Relaxed crystal structures

YbCuP (P63/mmc), relaxed in r2SCAN:
{"group": "P6_3/mmc", "cell": {"a": 3.96, "c": 7.754}, "sites": [["Yb", "2a", 0, 0, 0], ["Cu", "2c", "1/3", "2/3", 0.25], ["P", "2d", "1/3", "2/3", 0.75]]}

AcCuP (P63/mmc), relaxed in r2SCAN:
{"group": "P6_3/mmc", "cell": {"a": 4.094, "c": 8.988}, "sites": [["Ac", "2a", 0, 0, 0], ["Cu", "2c", "1/3", "2/3", 0.25], ["P", "2d", "1/3", "2/3", 0.75]]}

YCuP (P63/mmc), relaxed in r2SCAN:
{"group": "P6_3/mmc", "cell": {"a": 3.9, "c": 7.959}, "sites": [["Y", "2a", 0, 0, 0], ["Cu", "2c", "1/3", "2/3", 0.25], ["P", "2d", "1/3", "2/3", 0.75]]}

CeCuP (P63/mmc), relaxed in r2SCAN:
{"group": "P6_3/mmc", "cell": {"a": 3.986, "c": 8.36}, "sites": [["Ce", "2a", 0, 0, 0], ["Cu", "2c", "1/3", "2/3", 0.25], ["P", "2d", "1/3", "2/3", 0.75]]}

YbCuP (P-62m), relaxed in r2SCAN:
{"group": "P-62m", "cell": {"a": 6.592, "c": 3.999}, "sites": [["Yb", "3g", 0.5834, 0, 0.5], ["Cu", "3f", 0.2405, 0, 0], ["P", "1b", 0, 0, 0.5], ["P", "2c", "1/3", "2/3", 0]]}

LaCuP (P63/mmc), relaxed in LDA:
{"group": "P6_3/mmc", "cell": {"a": 3.952, "c": 8.366}, "sites": [["La", "2a", 0, 0, 0], ["Cu", "2c", "1/3", "2/3", 0.25], ["P", "2d", "1/3", "2/3", 0.75]]}

LaCuP (P-6m2), relaxed in LDA:
{"group": "P-6m2", "cell": {"a": 3.962, "c": 4.175}, "sites": [["La", "1a", 0, 0, 0], ["Cu", "1d", "1/3", "2/3", 0.5], ["P", "1f", "2/3", "1/3", 0.5]]}

ScAuSb (P63/mmc), relaxed in r2SCAN:
{"group": "P6_3/mmc", "cell": {"a": 4.385, "c": 16.222}, "sites": [["Sc", "2a", 0, 0, 0], ["Sc", "2b", 0, 0, 0.25], ["Au", "4f", "1/3", "2/3", 0.1657], ["Sb", "4f", "1/3", "2/3", 0.6013]]}

EuCuP (I41md), relaxed in r2SCAN:
{"group": "I4_1md", "cell": {"a": 4.074, "c": 13.945}, "sites": [["Eu", "4a", 0, 0, 0], ["Cu", "4a", 0, 0, 0.5843], ["P", "4a", 0, 0, 0.4169]]}

YbCuP (I41md), relaxed in r2SCAN:
{"group": "I4_1md", "cell": {"a": 3.93, "c": 13.693}, "sites": [["Yb", "4a", 0, 0, 0], ["Cu", "4a", 0, 0, 0.584], ["P", "4a", 0, 0, 0.4173]]}
